Relaxed crystal structures

AlWO4F (C2/c), relaxed in r2SCAN:
{"group": "C2/c", "cell": {"a": 7.014, "b": 8.574, "c": 7.075, "beta": 113.31}, "sites": [["Al", "4b", 0, 0.5, 0], ["W", "4e", 0, 0.1649, 0.25], ["F", "4e", 0, 0.5517, 0.25], ["O", "8f", 0.2165, 0.0481, 0.4021], ["O", "8f", 0.0655, 0.2908, 0.0877]]}

GaWO4F (C2/c), relaxed in r2SCAN:
{"group": "C2/c", "cell": {"a": 7.011, "b": 8.768, "c": 7.335, "beta": 113.55}, "sites": [["Ga", "4b", 0, 0.5, 0], ["W", "4e", 0, 0.1724, 0.25], ["F", "4e", 0, 0.5652, 0.25], ["O", "8f", 0.2108, 0.0582, 0.4103], ["O", "8f", 0.083, 0.2942, 0.1044]]}

GaWO4F (C2/c), relaxed in r2SCAN:
{"group": "C2/c", "cell": {"a": 7.757, "b": 7.766, "c": 7.509, "beta": 119.69}, "sites": [["Ga", "4b", 0, 0.5, 0], ["W", "4e", 0, 0.1196, 0.25], ["F", "4e", 0, 0.5593, 0.25], ["O", "8f", 0.2152, -0.0122, 0.3485], ["O", "8f", -0.0162, 0.2549, 0.0526]]}

InWO4F (C2/c), relaxed in r2SCAN:
{"group": "C2/c", "cell": {"a": 8.286, "b": 7.898, "c": 8.119, "beta": 120.73}, "sites": [["In", "4b", 0, 0.5, 0], ["W", "4e", 0, 0.1094, 0.25], ["F", "4e", 0, 0.5693, 0.25], ["O", "8f", 0.204, -0.0189, 0.3388], ["O", "8f", -0.0223, 0.2409, 0.0625]]}
